Relaxed structures from a DFT study of Cu on Ir's site at the 1/2⟨110⟩ 60° dislocation in Ir (Fm-3m)

They can include metastable forms and reference structures, such as a clean host or a free molecule. Learned potentials proposed many of the starting structures, and made any amorphous part.

The defect in the dipole's cell (CuIr629), relaxed in PBEsol with the first 423 atoms held:
630
Lattice="41.2196 0 -0.6772 1.2199 26.5685 0.7014 0 0 8.1259" pbc="T T T"
Ir 24.336 1.26 -0.314
Ir 26.027 3.374 -0.24
Ir 32.51 5.323 -0.163
Ir 27.737 5.492 -0.171
Ir 22.82 5.698 -0.175
Ir 40.429 3.069 -0.131
Ir 37.247 5.254 -0.142
Ir 34.148 7.5 -0.118
Ir 38.822 7.468 -0.115
Ir 29.502 7.641 -0.119
Ir 24.94 7.872 -0.109
Ir 20.484 8.04 -0.073
Ir 35.735 9.694 -0.085
Ir 40.367 9.702 -0.11
Ir 31.114 9.81 -0.072
Ir 26.536 10.019 -0.053
Ir 16.011 7.983 0.024
Ir 21.998 10.23 -0.01
Ir 28.119 12.183 -0.007
Ir 23.564 12.403 0.025
Ir 17.475 10.246 0.074
Ir 19.005 12.484 0.07
Ir 25.146 14.57 0.064
Ir 15.953 14.682 0.139
Ir 20.551 14.695 0.09
Ir 22.118 16.889 0.12
Ir 12.946 10.178 0.213
Ir 14.444 12.432 0.158
Ir 11.351 14.57 0.23
Ir 23.715 19.074 0.159
Ir 11.497 7.925 0.259
Ir 9.859 12.287 0.304
Ir 23.893 25.694 0.313
Ir 8.376 9.992 0.387
Ir 5.27 12.09 0.448
Ir 6.76 14.384 0.36
Ir 2.274 7.549 0.544
Ir 6.922 7.704 0.468
Ir 3.773 9.811 0.503
Ir 2.463 0.949 0.604
Ir 3.997 3.19 0.607
Ir 0.762 5.301 0.563
Ir 5.506 5.436 0.586
Ir 0.671 11.952 0.553
Ir 7.292 1.122 0.678
Ir 8.803 3.365 0.669
Ir 10.305 5.602 0.677
Ir 12.145 1.304 0.775
Ir 17.028 1.386 0.948
Ir 13.699 3.519 0.879
Ir 21.9 1.357 1.022
Ir 18.641 3.585 1.041
Ir 23.597 3.489 1.104
Ir 15.245 5.711 1.092
Ir 34.88 5.274 1.2
Ir 39.614 5.263 1.228
Ir 30.131 5.398 1.186
Ir 25.317 5.599 1.183
Ir 20.22 5.746 1.175
Ir 36.484 7.469 1.239
Ir 41.159 7.496 1.235
Ir 31.819 7.558 1.235
Ir 27.206 7.746 1.238
Ir 18.258 8.008 1.315
Ir 22.705 7.995 1.259
Ir 33.421 9.737 1.276
Ir 38.051 9.682 1.26
Ir 28.818 9.905 1.289
Ir 24.265 10.141 1.319
Ir 19.733 10.259 1.379
Ir 25.842 12.299 1.363
Ir 21.284 12.469 1.398
Ir 22.851 14.649 1.43
Ir 5.482 23.209 1.39
Ir 6.988 25.452 1.382
Ir 13.752 7.978 1.495
Ir 15.216 10.219 1.49
Ir 16.726 12.467 1.462
Ir 13.652 14.636 1.533
Ir 18.251 14.704 1.465
Ir 24.428 16.827 1.468
Ir 15.171 16.891 1.512
Ir 19.802 16.921 1.481
Ir 12.038 19.034 1.535
Ir 16.707 19.131 1.51
Ir 21.382 19.122 1.511
Ir 8.789 21.141 1.481
Ir 13.537 21.285 1.504
Ir 18.272 21.353 1.531
Ir 10.291 23.387 1.456
Ir 15.081 23.522 1.514
Ir 11.82 25.629 1.454
Ir 12.154 12.372 1.579
Ir 9.054 14.484 1.645
Ir 10.546 16.768 1.584
Ir 7.398 18.868 1.626
Ir 23.007 21.306 1.554
Ir 19.867 23.557 1.579
Ir 16.652 25.742 1.564
Ir 21.483 25.749 1.647
Ir 9.222 7.81 1.74
Ir 10.664 10.097 1.656
Ir 7.565 12.187 1.735
Ir 5.95 16.577 1.71
Ir 6.079 9.893 1.807
Ir 4.466 14.286 1.794
Ir 1.602 3.119 1.934
Ir 3.131 5.362 1.928
Ir 4.603 7.618 1.871
Ir 1.461 9.747 1.895
Ir 2.972 12.011 1.86
Ir 4.875 1.031 1.997
Ir 6.399 3.274 1.99
Ir 7.892 5.521 1.958
Ir 9.719 1.218 2.072
Ir 11.224 3.461 2.081
Ir 14.583 1.353 2.225
Ir 19.468 1.397 2.347
Ir 16.165 3.555 2.34
Ir 12.782 5.647 2.277
Ir 24.336 1.26 2.395
Ir 21.138 3.581 2.435
Ir 26.027 3.374 2.469
Ir 32.51 5.323 2.546
Ir 27.737 5.492 2.538
Ir 17.706 5.741 2.507
Ir 22.82 5.698 2.534
Ir 40.429 3.069 2.577
Ir 37.247 5.254 2.567
Ir 34.148 7.5 2.59
Ir 38.822 7.468 2.594
Ir 29.502 7.641 2.589
Ir 24.94 7.872 2.6
Ir 20.484 8.04 2.636
Ir 35.735 9.694 2.624
Ir 40.367 9.702 2.598
Ir 31.114 9.81 2.636
Ir 16.011 7.983 2.732
Ir 26.536 10.019 2.656
Ir 21.998 10.23 2.698
Ir 28.119 12.183 2.702
Ir 23.564 12.403 2.733
Ir 4.559 25.355 2.693
Ir 17.475 10.246 2.783
Ir 19.005 12.484 2.778
Ir 25.146 14.57 2.772
Ir 15.953 14.682 2.848
Ir 20.551 14.695 2.799
Ir 17.486 16.921 2.847
Ir 22.118 16.889 2.828
Ir 6.395 21.055 2.807
Ir 11.166 21.22 2.848
Ir 7.888 23.301 2.78
Ir 12.688 23.464 2.837
Ir 9.407 25.544 2.772
Ir 12.946 10.178 2.922
Ir 14.444 12.432 2.867
Ir 11.351 14.57 2.938
Ir 12.857 16.839 2.896
Ir 9.711 18.96 2.923
Ir 14.371 19.093 2.871
Ir 19.045 19.142 2.863
Ir 23.715 19.074 2.867
Ir 15.905 21.333 2.87
Ir 20.639 21.343 2.898
Ir 17.475 23.554 2.904
Ir 14.233 25.7 2.857
Ir 11.497 7.925 2.968
Ir 9.859 12.287 3.013
Ir 8.244 16.68 2.993
Ir 22.258 23.529 2.953
Ir 23.893 25.694 3.022
Ir 19.07 25.762 2.969
Ir 8.376 9.992 3.096
Ir 6.76 14.384 3.069
Ir 5.106 18.754 3.079
Ir 6.922 7.704 3.177
Ir 3.773 9.811 3.212
Ir 5.27 12.09 3.156
Ir 2.463 0.949 3.312
Ir 3.997 3.19 3.316
Ir 0.762 5.301 3.272
Ir 5.506 5.436 3.295
Ir 2.274 7.549 3.253
Ir 0.671 11.952 3.262
Ir 7.292 1.122 3.386
Ir 8.803 3.365 3.377
Ir 10.305 5.602 3.386
Ir 12.145 1.304 3.484
Ir 13.699 3.519 3.587
Ir 17.028 1.386 3.657
Ir 21.9 1.357 3.731
Ir 18.641 3.585 3.749
Ir 23.597 3.489 3.813
Ir 15.245 5.711 3.801
Ir 34.88 5.274 3.908
Ir 39.614 5.263 3.937
Ir 30.131 5.398 3.894
Ir 25.317 5.599 3.892
Ir 20.22 5.746 3.883
Ir 36.484 7.469 3.947
Ir 41.159 7.496 3.944
Ir 31.819 7.558 3.943
Ir 27.206 7.746 3.947
Ir 18.258 8.008 4.023
Ir 22.705 7.995 3.968
Ir 33.421 9.737 3.985
Ir 38.051 9.682 3.968
Ir 28.818 9.905 3.998
Ir 24.265 10.141 4.028
Ir 19.733 10.259 4.088
Ir 25.842 12.299 4.071
Ir 21.284 12.469 4.106
Ir 22.851 14.649 4.139
Ir 5.482 23.209 4.098
Ir 6.988 25.452 4.091
Ir 13.752 7.978 4.203
Ir 15.216 10.219 4.199
Ir 16.726 12.467 4.17
Ir 13.652 14.636 4.241
Ir 18.251 14.704 4.174
Ir 24.428 16.827 4.177
Ir 15.171 16.891 4.221
Ir 19.802 16.921 4.19
Ir 12.038 19.034 4.244
Ir 16.707 19.132 4.218
Ir 21.382 19.122 4.219
Ir 8.789 21.141 4.19
Ir 13.537 21.285 4.213
Ir 18.272 21.353 4.239
Ir 10.291 23.387 4.164
Ir 15.081 23.522 4.222
Ir 11.82 25.629 4.163
Ir 12.154 12.372 4.288
Ir 10.546 16.768 4.292
Ir 7.398 18.868 4.335
Ir 23.007 21.306 4.263
Ir 19.867 23.557 4.287
Ir 16.652 25.742 4.273
Ir 9.222 7.81 4.449
Ir 10.664 10.097 4.365
Ir 7.565 12.187 4.444
Ir 9.054 14.484 4.353
Ir 5.95 16.577 4.419
Ir 21.483 25.749 4.355
Ir 6.079 9.893 4.516
Ir 4.466 14.286 4.503
Ir 1.602 3.119 4.642
Ir 3.131 5.362 4.637
Ir 4.603 7.618 4.579
Ir 1.461 9.747 4.604
Ir 2.972 12.011 4.569
Ir 4.875 1.031 4.705
Ir 6.399 3.274 4.699
Ir 7.892 5.521 4.667
Ir 9.719 1.218 4.78
Ir 11.224 3.461 4.79
Ir 14.583 1.353 4.933
Ir 16.165 3.555 5.048
Ir 12.782 5.647 4.985
Ir 24.336 1.26 5.103
Ir 19.468 1.397 5.056
Ir 21.138 3.581 5.144
Ir 26.027 3.374 5.178
Ir 27.737 5.492 5.246
Ir 17.706 5.741 5.216
Ir 22.82 5.698 5.243
Ir 40.429 3.069 5.286
Ir 32.51 5.323 5.254
Ir 37.247 5.254 5.275
Ir 34.148 7.5 5.299
Ir 38.822 7.468 5.302
Ir 29.502 7.641 5.298
Ir 24.94 7.872 5.308
Ir 20.484 8.04 5.344
Ir 35.735 9.694 5.333
Ir 40.367 9.702 5.307
Ir 31.114 9.81 5.345
Ir 16.011 7.983 5.441
Ir 26.536 10.019 5.365
Ir 21.998 10.23 5.407
Ir 28.119 12.183 5.411
Ir 23.564 12.403 5.442
Ir 4.559 25.355 5.402
Ir 17.475 10.246 5.492
Ir 19.005 12.484 5.487
Ir 25.146 14.57 5.481
Ir 20.551 14.695 5.508
Ir 22.118 16.889 5.537
Ir 6.395 21.055 5.516
Ir 7.888 23.301 5.489
Ir 12.688 23.464 5.546
Ir 9.407 25.544 5.481
Ir 12.946 10.178 5.63
Ir 14.444 12.432 5.576
Ir 11.351 14.57 5.647
Ir 15.953 14.682 5.556
Ir 12.857 16.839 5.605
Ir 17.486 16.921 5.556
Ir 9.711 18.96 5.631
Ir 14.371 19.093 5.58
Ir 19.045 19.142 5.572
Ir 23.715 19.074 5.576
Ir 11.166 21.22 5.557
Ir 15.905 21.333 5.579
Ir 20.639 21.343 5.607
Ir 17.475 23.554 5.613
Ir 14.233 25.7 5.565
Ir 11.497 7.925 5.676
Ir 9.859 12.287 5.722
Ir 8.244 16.68 5.702
Ir 22.258 23.529 5.662
Ir 23.893 25.694 5.73
Ir 19.07 25.762 5.678
Ir 8.376 9.992 5.804
Ir 6.76 14.384 5.778
Ir 5.106 18.754 5.788
Ir 6.922 7.704 5.885
Ir 3.773 9.811 5.921
Ir 5.27 12.09 5.865
Ir 2.463 0.949 6.021
Ir 3.997 3.19 6.024
Ir 0.762 5.301 5.981
Ir 5.506 5.436 6.003
Ir 2.274 7.549 5.961
Ir 0.671 11.952 5.971
Ir 7.292 1.122 6.095
Ir 8.803 3.365 6.086
Ir 10.305 5.602 6.094
Ir 12.145 1.304 6.192
Ir 13.699 3.519 6.296
Ir 17.028 1.386 6.366
Ir 21.9 1.357 6.439
Ir 23.597 3.489 6.521
Ir 18.641 3.585 6.458
Ir 15.245 5.711 6.509
Ir 34.88 5.274 6.617
Ir 39.614 5.263 6.645
Ir 30.131 5.398 6.603
Ir 25.317 5.599 6.6
Ir 20.22 5.746 6.592
Ir 36.484 7.469 6.656
Ir 41.159 7.496 6.652
Ir 31.819 7.558 6.652
Ir 27.206 7.746 6.655
Ir 18.258 8.008 6.732
Ir 22.705 7.995 6.677
Ir 33.421 9.737 6.694
Ir 38.051 9.682 6.677
Ir 28.818 9.905 6.707
Ir 24.265 10.141 6.737
Ir 19.733 10.259 6.796
Ir 25.842 12.299 6.78
Ir 21.284 12.469 6.815
Ir 22.851 14.649 6.848
Ir 5.482 23.209 6.807
Ir 6.988 25.452 6.799
Ir 13.752 7.978 6.912
Ir 15.216 10.219 6.908
Ir 16.726 12.467 6.879
Ir 18.251 14.704 6.882
Ir 24.428 16.827 6.886
Ir 15.171 16.891 6.929
Ir 19.802 16.921 6.899
Ir 16.707 19.132 6.927
Ir 21.382 19.122 6.928
Ir 8.789 21.141 6.899
Ir 13.537 21.285 6.922
Ir 18.272 21.353 6.948
Ir 10.291 23.387 6.873
Ir 15.081 23.522 6.931
Ir 11.82 25.629 6.871
Ir 12.154 12.372 6.997
Ir 13.652 14.636 6.95
Ir 10.546 16.768 7.001
Ir 7.398 18.868 7.043
Ir 12.038 19.034 6.952
Ir 23.007 21.306 6.971
Ir 19.867 23.557 6.996
Ir 16.652 25.742 6.982
Ir 10.664 10.097 7.074
Ir 9.054 14.484 7.062
Ir 5.95 16.577 7.128
Ir 21.483 25.749 7.064
Ir 9.222 7.81 7.158
Ir 6.079 9.893 7.224
Ir 7.565 12.187 7.153
Ir 4.466 14.286 7.211
Ir 3.131 5.362 7.346
Ir 4.603 7.618 7.288
Ir 1.461 9.747 7.313
Ir 2.972 12.011 7.277
Ir 4.875 1.031 7.414
Ir 1.602 3.119 7.351
Ir 6.399 3.274 7.407
Ir 7.892 5.521 7.376
Ir 9.719 1.218 7.489
Ir 11.224 3.461 7.498
Ir 14.583 1.353 7.642
Ir 12.782 5.647 7.694
Ir 19.468 1.397 7.765
Ir 16.165 3.555 7.757
Ir 21.138 3.581 7.852
Ir 17.706 5.741 7.925
Ir 4.559 25.355 8.11
Ir 6.395 21.055 8.225
Ir 7.888 23.301 8.198
Ir 9.407 25.544 8.19
Ir 12.857 16.839 8.313
Ir 17.486 16.921 8.265
Ir 9.711 18.96 8.34
Ir 14.371 19.093 8.289
Ir 19.045 19.142 8.28
Ir 11.166 21.22 8.266
Ir 15.905 21.333 8.287
Ir 20.639 21.343 8.316
Ir 12.688 23.464 8.254
Ir 17.475 23.554 8.321
Ir 14.233 25.7 8.274
Ir 8.244 16.68 8.411
Ir 22.258 23.529 8.371
Ir 19.07 25.762 8.387
Ir 5.106 18.754 8.497
Ir 34.02 0.866 -0.258
Ir 29.193 1.038 -0.291
Ir 38.839 0.847 -0.189
Ir 35.643 3.055 -0.191
Ir 30.857 3.166 -0.222
Ir 37.291 11.903 -0.064
Ir 38.822 14.135 -0.055
Ir 40.337 16.378 -0.077
Ir 41.803 18.626 -0.059
Ir 32.693 11.985 -0.033
Ir 34.266 14.159 0.002
Ir 29.709 14.353 0.036
Ir 35.82 16.37 0.027
Ir 31.286 16.514 0.08
Ir 26.728 16.741 0.107
Ir 37.303 18.613 0.096
Ir 32.87 18.663 0.139
Ir 28.34 18.902 0.156
Cu 35.189 20.871 0.216
Ir 30.163 21.052 0.211
Ir 25.382 21.24 0.206
Ir 40.252 20.882 0.277
Ir 36.856 23.009 0.348
Ir 31.92 23.15 0.284
Ir 27.055 23.38 0.269
Ir 28.732 25.498 0.339
Ir 3.663 16.476 0.444
Ir 38.472 25.212 0.434
Ir 33.601 25.267 0.369
Ir 2.171 14.21 0.515
Ir 41.788 23.074 0.475
Ir 36.429 0.843 1.124
Ir 31.612 0.937 1.078
Ir 26.766 1.151 1.052
Ir 33.253 3.094 1.146
Ir 28.449 3.264 1.123
Ir 38.034 3.047 1.188
Ir 34.992 11.925 1.308
Ir 39.589 11.916 1.265
Ir 30.401 12.074 1.334
Ir 36.544 14.126 1.331
Ir 41.102 14.16 1.254
Ir 38.078 16.36 1.335
Ir 3.973 20.986 1.342
Ir 2.135 25.281 1.273
Ir 31.986 14.241 1.373
Ir 27.43 14.465 1.405
Ir 33.554 16.404 1.41
Ir 39.547 18.617 1.394
Ir 29.013 16.632 1.451
Ir 35.085 18.589 1.458
Ir 30.62 18.789 1.504
Ir 26.036 19 1.513
Ir 32.573 20.923 1.571
Ir 37.818 20.863 1.597
Ir 27.764 21.152 1.564
Ir 29.47 23.276 1.63
Ir 24.652 23.468 1.613
Ir 34.334 23.033 1.668
Ir 36.026 25.207 1.748
Ir 31.163 25.382 1.706
Ir 26.31 25.605 1.682
Ir 2.838 18.653 1.849
Ir 39.334 23.045 1.751
Ir 0.051 0.89 1.906
Ir 1.384 16.409 1.884
Ir 40.918 25.245 1.853
Ir 29.191 1.04 2.417
Ir 1.496 20.937 2.437
Ir 34.022 0.868 2.451
Ir 38.851 0.855 2.522
Ir 35.643 3.054 2.517
Ir 30.857 3.165 2.488
Ir 37.291 11.904 2.645
Ir 40.337 16.38 2.632
Ir 41.804 18.624 2.648
Ir 32.692 11.984 2.676
Ir 38.822 14.136 2.654
Ir 34.265 14.157 2.709
Ir 29.709 14.352 2.744
Ir 35.819 16.359 2.73
Ir 3.051 23.118 2.668
Ir 31.288 16.512 2.788
Ir 26.727 16.739 2.816
Ir 32.864 18.649 2.845
Ir 37.299 18.605 2.8
Ir 28.339 18.9 2.864
Ir 35.264 20.868 2.911
Ir 30.156 21.05 2.924
Ir 25.377 21.24 2.916
Ir 40.266 20.886 2.99
Ir 36.838 23.006 3.041
Ir 31.897 23.151 2.998
Ir 27.053 23.38 2.978
Ir 28.733 25.499 3.047
Ir 38.469 25.212 3.142
Ir 33.598 25.266 3.079
Ir 2.171 14.21 3.224
Ir 3.663 16.477 3.153
Ir 41.793 23.081 3.182
Ir 36.431 0.842 3.832
Ir 31.619 0.921 3.788
Ir 26.766 1.151 3.761
Ir 28.449 3.263 3.831
Ir 38.034 3.048 3.897
Ir 33.251 3.094 3.854
Ir 34.992 11.927 4.016
Ir 39.59 11.916 3.973
Ir 30.401 12.073 4.043
Ir 36.541 14.143 4.041
Ir 41.103 14.16 3.962
Ir 38.079 16.365 4.043
Ir 2.135 25.282 3.982
Ir 31.985 14.239 4.082
Ir 27.431 14.466 4.114
Ir 33.555 16.4 4.12
Ir 39.548 18.62 4.103
Ir 3.971 20.985 4.053
Ir 29.013 16.631 4.159
Ir 35.082 18.571 4.176
Ir 30.617 18.786 4.213
Ir 26.037 19.001 4.222
Ir 32.642 20.934 4.275
Ir 37.798 20.866 4.298
Ir 27.772 21.152 4.272
Ir 29.466 23.278 4.339
Ir 24.653 23.468 4.322
Ir 34.353 23.024 4.378
Ir 31.154 25.386 4.413
Ir 26.309 25.605 4.391
Ir 39.332 23.045 4.458
Ir 36.034 25.21 4.458
Ir 0.051 0.889 4.615
Ir 1.384 16.409 4.593
Ir 2.838 18.653 4.559
Ir 40.914 25.244 4.561
Ir 29.192 1.039 5.128
Ir 1.471 20.936 5.14
Ir 34.023 0.868 5.161
Ir 38.85 0.855 5.23
Ir 35.642 3.055 5.227
Ir 30.856 3.166 5.194
Ir 40.337 16.378 5.34
Ir 37.291 11.905 5.352
Ir 32.693 11.984 5.384
Ir 38.821 14.136 5.362
Ir 34.264 14.156 5.42
Ir 35.82 16.357 5.446
Ir 41.805 18.619 5.356
Ir 3.048 23.115 5.375
Ir 29.709 14.352 5.453
Ir 31.287 16.511 5.498
Ir 26.727 16.74 5.525
Ir 37.297 18.606 5.514
Ir 32.862 18.648 5.553
Ir 28.339 18.899 5.573
Ir 35.272 20.857 5.639
Ir 30.155 21.051 5.622
Ir 25.378 21.24 5.622
Ir 40.264 20.884 5.698
Ir 31.901 23.152 5.699
Ir 27.053 23.38 5.686
Ir 36.832 23.005 5.778
Ir 33.601 25.263 5.79
Ir 28.733 25.498 5.756
Ir 2.171 14.211 5.933
Ir 3.664 16.476 5.861
Ir 41.793 23.078 5.895
Ir 38.469 25.213 5.85
Ir 36.429 0.842 6.541
Ir 31.611 0.938 6.495
Ir 26.766 1.15 6.47
Ir 28.449 3.264 6.54
Ir 38.034 3.047 6.606
Ir 33.253 3.094 6.562
Ir 34.992 11.925 6.725
Ir 39.589 11.916 6.682
Ir 41.102 14.16 6.67
Ir 2.135 25.281 6.691
Ir 30.401 12.073 6.751
Ir 36.544 14.126 6.75
Ir 31.985 14.239 6.792
Ir 27.43 14.465 6.823
Ir 33.554 16.401 6.829
Ir 38.078 16.362 6.753
Ir 39.548 18.617 6.81
Ir 3.976 20.985 6.761
Ir 29.013 16.632 6.867
Ir 35.077 18.572 6.89
Ir 30.621 18.792 6.923
Ir 26.036 19 6.93
Ir 32.561 20.921 6.976
Ir 37.812 20.858 6.997
Ir 27.764 21.152 6.981
Ir 29.469 23.276 7.049
Ir 24.651 23.468 7.031
Ir 34.353 23.02 7.091
Ir 31.163 25.381 7.121
Ir 26.309 25.604 7.099
Ir 39.327 23.042 7.166
Ir 36.026 25.204 7.169
Ir 0.05 0.889 7.324
Ir 1.384 16.409 7.302
Ir 2.838 18.653 7.267
Ir 40.917 25.243 7.269
Ir 1.494 20.936 7.85
Ir 3.048 23.118 8.083
